Relaxed structures from a DFT study of Ge on Ir's site at the 1/2⟨110⟩ 60° dislocation in Ir (Fm-3m)

They can include metastable forms and reference structures, such as a clean host or a free molecule. Learned potentials proposed many of the starting structures, and made any amorphous part.

The defect in the dipole's cell (GeIr629), relaxed in PBEsol with the first 420 atoms held:
630
Lattice="41.2196 0 -0.6772 1.2199 26.5685 0.7014 0 0 8.1259" pbc="T T T"
Ir 34.02 0.874 -0.262
Ir 29.19 1.041 -0.292
Ir 24.336 1.26 -0.314
Ir 35.643 3.057 -0.193
Ir 30.854 3.17 -0.224
Ir 26.027 3.374 -0.24
Ir 32.51 5.323 -0.163
Ir 27.737 5.492 -0.171
Ir 22.82 5.698 -0.175
Ir 40.429 3.069 -0.131
Ir 37.247 5.254 -0.142
Ir 34.148 7.5 -0.118
Ir 38.822 7.468 -0.115
Ir 29.502 7.641 -0.119
Ir 24.94 7.872 -0.109
Ir 20.484 8.04 -0.073
Ir 35.735 9.694 -0.085
Ir 31.114 9.81 -0.072
Ir 26.536 10.019 -0.053
Ir 16.011 7.983 0.024
Ir 21.998 10.23 -0.01
Ir 32.693 11.983 -0.032
Ir 28.119 12.183 -0.007
Ir 23.564 12.403 0.025
Ir 29.71 14.351 0.036
Ir 17.475 10.246 0.074
Ir 19.005 12.484 0.07
Ir 25.146 14.57 0.064
Ir 15.953 14.682 0.139
Ir 20.551 14.695 0.09
Ir 31.289 16.51 0.081
Ir 26.728 16.74 0.107
Ir 22.118 16.889 0.12
Ir 32.864 18.65 0.14
Ir 12.946 10.178 0.213
Ir 14.444 12.432 0.158
Ir 28.342 18.902 0.157
Ir 23.715 19.074 0.159
Ir 30.177 21.048 0.21
Ir 25.382 21.24 0.206
Ir 11.497 7.925 0.259
Ir 31.897 23.159 0.285
Ir 27.056 23.379 0.269
Ir 28.732 25.497 0.338
Ir 23.893 25.694 0.313
Ir 33.594 25.281 0.363
Ir 2.274 7.549 0.544
Ir 6.922 7.704 0.468
Ir 3.997 3.19 0.607
Ir 0.762 5.301 0.563
Ir 5.506 5.436 0.586
Ir 8.803 3.365 0.669
Ir 10.305 5.602 0.677
Ir 12.145 1.304 0.775
Ir 17.028 1.386 0.948
Ir 13.699 3.519 0.879
Ir 21.9 1.357 1.022
Ir 18.641 3.585 1.041
Ir 31.609 0.943 1.074
Ir 26.766 1.15 1.052
Ir 33.252 3.097 1.143
Ir 28.447 3.265 1.122
Ir 23.597 3.489 1.104
Ir 15.245 5.711 1.092
Ir 38.034 3.048 1.187
Ir 34.88 5.274 1.2
Ir 39.614 5.263 1.228
Ir 30.131 5.398 1.186
Ir 25.317 5.599 1.183
Ir 20.22 5.746 1.175
Ir 36.484 7.469 1.239
Ir 41.159 7.496 1.235
Ir 31.819 7.558 1.235
Ir 27.206 7.746 1.238
Ir 18.258 8.008 1.315
Ir 22.705 7.995 1.259
Ir 33.421 9.737 1.276
Ir 28.818 9.905 1.289
Ir 24.265 10.141 1.319
Ir 34.992 11.925 1.309
Ir 30.401 12.073 1.334
Ir 19.733 10.259 1.379
Ir 25.842 12.299 1.363
Ir 21.284 12.469 1.398
Ir 31.987 14.239 1.375
Ir 27.432 14.466 1.405
Ir 22.851 14.649 1.43
Ir 13.752 7.978 1.495
Ir 15.216 10.219 1.49
Ir 16.726 12.467 1.462
Ir 13.652 14.636 1.533
Ir 18.251 14.704 1.465
Ir 29.015 16.632 1.451
Ir 24.428 16.827 1.468
Ir 15.171 16.891 1.512
Ir 19.802 16.921 1.481
Ir 30.62 18.785 1.506
Ir 26.037 19 1.513
Ir 16.707 19.131 1.51
Ir 21.382 19.122 1.511
Ir 13.537 21.285 1.504
Ir 18.272 21.353 1.531
Ir 15.081 23.522 1.514
Ir 11.82 25.629 1.454
Ir 12.154 12.372 1.579
Ir 32.638 20.94 1.566
Ir 27.77 21.151 1.564
Ir 23.007 21.306 1.554
Ir 29.471 23.274 1.63
Ir 24.653 23.467 1.613
Ir 19.867 23.557 1.579
Ir 16.652 25.742 1.564
Ir 21.483 25.749 1.647
Ir 9.222 7.81 1.74
Ir 10.664 10.097 1.656
Ir 31.159 25.386 1.703
Ir 26.309 25.604 1.682
Ir 1.602 3.119 1.934
Ir 3.131 5.362 1.928
Ir 4.603 7.618 1.871
Ir 6.399 3.274 1.99
Ir 7.892 5.521 1.958
Ir 9.719 1.218 2.072
Ir 11.224 3.461 2.081
Ir 14.583 1.353 2.225
Ir 19.468 1.397 2.347
Ir 16.165 3.555 2.34
Ir 12.782 5.647 2.277
Ir 34.02 0.874 2.447
Ir 29.19 1.041 2.416
Ir 24.336 1.26 2.395
Ir 21.138 3.581 2.435
Ir 35.643 3.057 2.515
Ir 30.854 3.17 2.485
Ir 26.027 3.374 2.469
Ir 32.51 5.323 2.546
Ir 27.737 5.492 2.538
Ir 17.706 5.741 2.507
Ir 22.82 5.698 2.534
Ir 40.429 3.069 2.577
Ir 37.247 5.254 2.567
Ir 34.148 7.5 2.59
Ir 38.822 7.468 2.594
Ir 29.502 7.641 2.589
Ir 24.94 7.872 2.6
Ir 20.484 8.04 2.636
Ir 35.735 9.694 2.624
Ir 31.114 9.81 2.636
Ir 16.011 7.983 2.732
Ir 26.536 10.019 2.656
Ir 21.998 10.23 2.698
Ir 32.693 11.983 2.677
Ir 28.119 12.183 2.702
Ir 23.564 12.403 2.733
Ir 29.71 14.351 2.745
Ir 17.475 10.246 2.783
Ir 19.005 12.484 2.778
Ir 25.146 14.57 2.772
Ir 15.953 14.682 2.848
Ir 20.551 14.695 2.799
Ir 31.289 16.51 2.79
Ir 26.728 16.74 2.816
Ir 17.486 16.921 2.847
Ir 22.118 16.889 2.828
Ir 32.864 18.65 2.849
Ir 12.688 23.464 2.837
Ir 12.946 10.178 2.922
Ir 14.444 12.432 2.867
Ir 28.342 18.902 2.866
Ir 14.371 19.093 2.871
Ir 19.045 19.142 2.863
Ir 23.715 19.074 2.867
Ir 30.177 21.048 2.919
Ir 25.382 21.24 2.915
Ir 15.905 21.333 2.87
Ir 20.639 21.343 2.898
Ir 17.475 23.554 2.904
Ir 14.233 25.7 2.857
Ir 11.497 7.925 2.968
Ir 31.897 23.159 2.993
Ir 27.056 23.379 2.977
Ir 22.258 23.529 2.953
Ir 28.732 25.497 3.046
Ir 23.893 25.694 3.022
Ir 19.07 25.762 2.969
Ir 33.594 25.281 3.072
Ir 6.922 7.704 3.177
Ir 3.997 3.19 3.316
Ir 0.762 5.301 3.272
Ir 5.506 5.436 3.295
Ir 2.274 7.549 3.253
Ir 8.803 3.365 3.377
Ir 10.305 5.602 3.386
Ir 12.145 1.304 3.484
Ir 13.699 3.519 3.587
Ir 17.028 1.386 3.657
Ir 21.9 1.357 3.731
Ir 18.641 3.585 3.749
Ir 31.609 0.943 3.783
Ir 26.766 1.15 3.761
Ir 28.447 3.265 3.831
Ir 23.597 3.489 3.813
Ir 15.245 5.711 3.801
Ir 38.034 3.048 3.895
Ir 33.252 3.097 3.852
Ir 34.88 5.274 3.908
Ir 39.614 5.263 3.937
Ir 30.131 5.398 3.894
Ir 25.317 5.599 3.892
Ir 20.22 5.746 3.883
Ir 36.484 7.469 3.947
Ir 41.159 7.496 3.944
Ir 31.819 7.558 3.943
Ir 27.206 7.746 3.947
Ir 18.258 8.008 4.023
Ir 22.705 7.995 3.968
Ir 33.421 9.737 3.985
Ir 28.818 9.905 3.998
Ir 24.265 10.141 4.028
Ir 34.992 11.925 4.018
Ir 30.401 12.073 4.043
Ir 19.733 10.259 4.088
Ir 25.842 12.299 4.071
Ir 21.284 12.469 4.106
Ir 31.987 14.239 4.084
Ir 27.432 14.466 4.114
Ir 22.851 14.649 4.139
Ir 13.752 7.978 4.203
Ir 15.216 10.219 4.199
Ir 16.726 12.467 4.17
Ir 13.652 14.636 4.241
Ir 18.251 14.704 4.174
Ir 29.015 16.632 4.16
Ir 24.428 16.827 4.177
Ir 15.171 16.891 4.221
Ir 19.802 16.921 4.19
Ir 30.62 18.785 4.215
Ir 26.037 19 4.222
Ir 16.707 19.132 4.218
Ir 21.382 19.122 4.219
Ir 13.537 21.285 4.213
Ir 18.272 21.353 4.239
Ir 15.081 23.522 4.222
Ir 11.82 25.629 4.163
Ir 12.154 12.372 4.288
Ir 32.638 20.94 4.275
Ir 27.77 21.151 4.273
Ir 23.007 21.306 4.263
Ir 29.471 23.274 4.339
Ir 24.653 23.467 4.322
Ir 19.867 23.557 4.287
Ir 16.652 25.742 4.273
Ir 9.222 7.81 4.449
Ir 10.664 10.097 4.365
Ir 31.159 25.386 4.411
Ir 26.309 25.604 4.39
Ir 21.483 25.749 4.355
Ir 1.602 3.119 4.642
Ir 3.131 5.362 4.637
Ir 4.603 7.618 4.579
Ir 6.399 3.274 4.699
Ir 7.892 5.521 4.667
Ir 9.719 1.218 4.78
Ir 11.224 3.461 4.79
Ir 14.583 1.353 4.933
Ir 16.165 3.555 5.048
Ir 12.782 5.647 4.985
Ir 29.19 1.041 5.125
Ir 24.336 1.26 5.103
Ir 19.468 1.397 5.056
Ir 21.138 3.581 5.144
Ir 34.02 0.874 5.156
Ir 35.643 3.057 5.224
Ir 30.854 3.17 5.194
Ir 26.027 3.374 5.178
Ir 27.737 5.492 5.246
Ir 17.706 5.741 5.216
Ir 22.82 5.698 5.243
Ir 40.429 3.069 5.286
Ir 32.51 5.323 5.254
Ir 37.247 5.254 5.275
Ir 34.148 7.5 5.299
Ir 38.822 7.468 5.302
Ir 29.502 7.641 5.298
Ir 24.94 7.872 5.308
Ir 20.484 8.04 5.344
Ir 35.735 9.694 5.333
Ir 31.114 9.81 5.345
Ir 16.011 7.983 5.441
Ir 26.536 10.019 5.365
Ir 21.998 10.23 5.407
Ir 32.693 11.983 5.385
Ir 28.119 12.183 5.411
Ir 23.564 12.403 5.442
Ir 17.475 10.246 5.492
Ir 19.005 12.484 5.487
Ir 29.71 14.351 5.454
Ir 25.146 14.57 5.481
Ir 20.551 14.695 5.508
Ir 31.289 16.51 5.499
Ir 26.728 16.74 5.525
Ir 22.118 16.889 5.537
Ir 12.688 23.464 5.546
Ir 12.946 10.178 5.63
Ir 14.444 12.432 5.576
Ir 15.953 14.682 5.556
Ir 17.486 16.921 5.556
Ir 32.864 18.65 5.557
Ir 28.342 18.902 5.574
Ir 14.371 19.093 5.58
Ir 19.045 19.142 5.572
Ir 23.715 19.074 5.576
Ir 30.177 21.048 5.628
Ir 25.382 21.24 5.623
Ir 15.905 21.333 5.579
Ir 20.639 21.343 5.607
Ir 17.475 23.554 5.613
Ir 14.233 25.7 5.565
Ir 11.497 7.925 5.676
Ir 31.897 23.159 5.702
Ir 27.056 23.379 5.686
Ir 22.258 23.529 5.662
Ir 23.893 25.694 5.73
Ir 19.07 25.762 5.678
Ir 33.594 25.281 5.78
Ir 28.732 25.497 5.755
Ir 6.922 7.704 5.885
Ir 3.997 3.19 6.024
Ir 0.762 5.301 5.981
Ir 5.506 5.436 6.003
Ir 2.274 7.549 5.961
Ir 8.803 3.365 6.086
Ir 10.305 5.602 6.094
Ir 12.145 1.304 6.192
Ir 13.699 3.519 6.296
Ir 17.028 1.386 6.366
Ir 21.9 1.357 6.439
Ir 31.609 0.943 6.492
Ir 26.766 1.15 6.47
Ir 28.447 3.265 6.539
Ir 23.597 3.489 6.521
Ir 18.641 3.585 6.458
Ir 15.245 5.711 6.509
Ir 38.034 3.048 6.604
Ir 33.252 3.097 6.561
Ir 34.88 5.274 6.617
Ir 39.614 5.263 6.645
Ir 30.131 5.398 6.603
Ir 25.317 5.599 6.6
Ir 20.22 5.746 6.592
Ir 36.484 7.469 6.656
Ir 41.159 7.496 6.652
Ir 31.819 7.558 6.652
Ir 27.206 7.746 6.655
Ir 18.258 8.008 6.732
Ir 22.705 7.995 6.677
Ir 33.421 9.737 6.694
Ir 28.818 9.905 6.707
Ir 24.265 10.141 6.737
Ir 34.992 11.925 6.726
Ir 19.733 10.259 6.796
Ir 30.401 12.073 6.752
Ir 25.842 12.299 6.78
Ir 21.284 12.469 6.815
Ir 31.987 14.239 6.792
Ir 27.432 14.466 6.823
Ir 22.851 14.649 6.848
Ir 13.752 7.978 6.912
Ir 15.216 10.219 6.908
Ir 16.726 12.467 6.879
Ir 18.251 14.704 6.882
Ir 29.015 16.632 6.869
Ir 24.428 16.827 6.886
Ir 15.171 16.891 6.929
Ir 19.802 16.921 6.899
Ir 30.62 18.785 6.923
Ir 26.037 19 6.931
Ir 16.707 19.132 6.927
Ir 21.382 19.122 6.928
Ir 13.537 21.285 6.922
Ir 18.272 21.353 6.948
Ir 15.081 23.522 6.931
Ir 11.82 25.629 6.871
Ir 12.154 12.372 6.997
Ir 13.652 14.636 6.95
Ir 32.638 20.94 6.983
Ir 27.77 21.151 6.981
Ir 23.007 21.306 6.971
Ir 29.471 23.274 7.048
Ir 24.653 23.467 7.03
Ir 19.867 23.557 6.996
Ir 16.652 25.742 6.982
Ir 10.664 10.097 7.074
Ir 31.159 25.386 7.12
Ir 26.309 25.604 7.099
Ir 21.483 25.749 7.064
Ir 9.222 7.81 7.158
Ir 3.131 5.362 7.346
Ir 4.603 7.618 7.288
Ir 1.602 3.119 7.351
Ir 6.399 3.274 7.407
Ir 7.892 5.521 7.376
Ir 9.719 1.218 7.489
Ir 11.224 3.461 7.498
Ir 14.583 1.353 7.642
Ir 12.782 5.647 7.694
Ir 19.468 1.397 7.765
Ir 16.165 3.555 7.757
Ir 21.138 3.581 7.852
Ir 17.706 5.741 7.925
Ir 17.486 16.921 8.265
Ir 14.371 19.093 8.289
Ir 19.045 19.142 8.28
Ir 15.905 21.333 8.287
Ir 20.639 21.343 8.316
Ir 12.688 23.464 8.254
Ir 17.475 23.554 8.321
Ir 14.233 25.7 8.274
Ir 22.258 23.529 8.371
Ir 19.07 25.762 8.387
Ir 38.845 0.857 -0.2
Ir 40.366 9.702 -0.108
Ir 37.294 11.905 -0.061
Ir 40.354 16.389 -0.057
Ir 38.829 14.137 -0.048
Ir 34.267 14.158 0.005
Ir 35.825 16.354 0.035
Ir 41.865 18.666 0.029
Ir 37.311 18.583 0.103
Ir 11.352 14.571 0.229
Ir 35.213 20.876 0.218
Ir 9.859 12.288 0.302
Ir 40.214 20.889 0.257
Ir 36.822 23.02 0.338
Ir 8.375 9.993 0.386
Ir 5.272 12.084 0.448
Ir 6.763 14.383 0.356
Ir 3.678 16.467 0.438
Ir 41.752 23.089 0.417
Ir 38.455 25.219 0.419
Ir 3.773 9.811 0.504
Ir 2.176 14.211 0.52
Ir 2.461 0.945 0.605
Ir 0.671 11.951 0.557
Ir 7.288 1.118 0.678
Ir 36.429 0.849 1.116
Ir 38.052 9.685 1.261
Ir 39.595 11.921 1.269
Ir 36.548 14.125 1.338
Ir 41.107 14.157 1.261
Ir 38.088 16.357 1.347
Ir 2.132 25.264 1.277
Ir 33.559 16.405 1.417
Ir 39.557 18.617 1.413
Ir 4.004 20.936 1.423
Ir 5.48 23.207 1.398
Ir 6.976 25.444 1.384
Ir 35.09 18.575 1.481
Ir 12.036 19.035 1.53
Ir 8.793 21.143 1.482
Ir 10.292 23.389 1.457
Ir 9.056 14.485 1.642
Ir 10.546 16.769 1.58
Ir 7.4 18.87 1.615
Ir 37.758 20.861 1.587
Ir 7.566 12.187 1.732
Ir 5.95 16.579 1.698
Ir 34.337 23.054 1.657
Ir 39.3 23.05 1.728
Ir 36.022 25.221 1.743
Ir 6.08 9.891 1.806
Ir 4.47 14.284 1.791
Ir 40.9 25.245 1.823
Ir 0.049 0.881 1.906
Ir 1.461 9.746 1.897
Ir 2.972 12.012 1.865
Ir 1.397 16.404 1.902
Ge 2.823 18.71 1.874
Ir 4.87 1.028 1.997
Ir 1.382 20.927 2.34
Ir 38.846 0.856 2.509
Ir 40.366 9.701 2.6
Ir 37.293 11.903 2.647
Ir 40.345 16.38 2.645
Ir 38.827 14.136 2.662
Ir 34.267 14.158 2.713
Ir 35.825 16.354 2.744
Ir 3.037 23.076 2.682
Ir 4.549 25.345 2.698
Ir 37.311 18.579 2.81
Ir 41.768 18.653 2.754
Ir 6.406 21.053 2.822
Ir 11.17 21.221 2.85
Ir 7.89 23.301 2.783
Ir 9.406 25.545 2.773
Ir 11.352 14.57 2.937
Ir 12.857 16.84 2.894
Ir 9.715 18.961 2.913
Ir 35.211 20.877 2.928
Ir 9.859 12.287 3.011
Ir 8.242 16.684 2.987
Ir 5.042 18.772 2.987
Ir 40.196 20.888 2.97
Ir 36.822 23.021 3.046
Ir 8.376 9.991 3.094
Ir 6.761 14.385 3.065
Ir 41.755 23.078 3.137
Ir 38.455 25.219 3.128
Ir 3.773 9.81 3.213
Ir 5.272 12.085 3.154
Ir 2.175 14.209 3.23
Ir 3.67 16.446 3.152
Ir 2.459 0.944 3.313
Ir 0.67 11.946 3.267
Ir 7.291 1.122 3.387
Ir 36.429 0.849 3.825
Ir 38.051 9.683 3.97
Ir 39.59 11.913 3.978
Ir 36.548 14.125 4.047
Ir 41.108 14.159 3.969
Ir 2.131 25.261 3.986
Ir 33.56 16.405 4.126
Ir 38.086 16.354 4.057
Ir 39.536 18.629 4.137
Ir 4.019 20.958 4.139
Ir 5.48 23.208 4.104
Ir 6.988 25.452 4.092
Ir 35.093 18.576 4.193
Ir 12.038 19.035 4.239
Ir 8.792 21.145 4.188
Ir 10.293 23.389 4.165
Ir 9.056 14.484 4.349
Ir 10.548 16.77 4.288
Ir 7.38 18.874 4.302
Ir 37.741 20.862 4.298
Ir 7.567 12.183 4.439
Ir 5.949 16.585 4.403
Ir 39.293 23.045 4.438
Ir 34.337 23.055 4.365
Ir 6.079 9.894 4.518
Ir 4.47 14.275 4.505
Ir 36.023 25.221 4.452
Ir 40.898 25.239 4.529
Ir 0.049 0.879 4.614
Ir 1.461 9.746 4.606
Ir 2.969 12.004 4.573
Ir 1.39 16.409 4.603
Ir 2.825 18.632 4.572
Ir 4.871 1.028 4.706
Ir 1.435 20.925 5.052
Ir 38.845 0.857 5.217
Ir 40.366 9.701 5.309
Ir 37.293 11.903 5.356
Ir 38.829 14.136 5.37
Ir 34.268 14.159 5.422
Ir 40.349 16.385 5.357
Ir 41.808 18.65 5.406
Ir 3.042 23.082 5.393
Ir 4.552 25.347 5.406
Ir 35.826 16.356 5.454
Ir 37.325 18.579 5.529
Ir 6.413 21.054 5.53
Ir 7.889 23.303 5.491
Ir 9.407 25.545 5.481
Ir 11.352 14.57 5.646
Ir 12.856 16.839 5.603
Ir 9.692 18.961 5.617
Ir 35.198 20.877 5.637
Ir 11.168 21.219 5.557
Ir 9.86 12.287 5.72
Ir 8.247 16.677 5.691
Ir 5.1 18.762 5.745
Ir 40.21 20.883 5.678
Ir 8.377 9.991 5.803
Ir 6.767 14.383 5.769
Ir 36.817 23.019 5.755
Ir 41.754 23.075 5.841
Ir 38.455 25.218 5.837
Ir 3.774 9.809 5.923
Ir 5.268 12.101 5.863
Ir 2.175 14.211 5.94
Ir 3.671 16.473 5.862
Ir 2.461 0.945 6.022
Ir 0.671 11.952 5.975
Ir 7.291 1.122 6.095
Ir 36.429 0.849 6.534
Ir 38.051 9.684 6.678
Ir 39.591 11.914 6.686
Ir 41.108 14.163 6.68
Ir 2.129 25.265 6.694
Ir 36.549 14.126 6.756
Ir 33.558 16.404 6.834
Ir 38.09 16.354 6.768
Ir 4.016 20.966 6.83
Ir 5.486 23.209 6.817
Ir 6.988 25.453 6.8
Ir 35.088 18.575 6.899
Ir 39.567 18.625 6.851
Ir 12.031 19.035 6.944
Ir 8.796 21.144 6.898
Ir 10.292 23.388 6.875
Ir 10.548 16.768 6.996
Ir 7.406 18.87 7.02
Ir 37.753 20.864 7.005
Ir 7.566 12.186 7.148
Ir 9.056 14.485 7.06
Ir 5.958 16.569 7.106
Ir 39.301 23.047 7.146
Ir 34.337 23.055 7.075
Ir 6.08 9.893 7.222
Ir 4.473 14.275 7.206
Ir 36.022 25.222 7.161
Ir 40.897 25.247 7.238
Ir 0.05 0.881 7.323
Ir 1.461 9.746 7.314
Ir 2.97 12.008 7.282
Ir 1.395 16.422 7.325
Ir 2.857 18.639 7.271
Ir 4.873 1.03 7.415
Ir 1.458 20.936 7.77
Ir 3.049 23.088 8.108
Ir 4.551 25.348 8.113
Ir 6.409 21.056 8.242
Ir 7.894 23.305 8.199
Ir 9.409 25.546 8.19
Ir 12.856 16.84 8.311
Ir 9.712 18.961 8.332
Ir 11.17 21.221 8.266
Ir 8.244 16.681 8.402
Ir 5.154 18.747 8.416
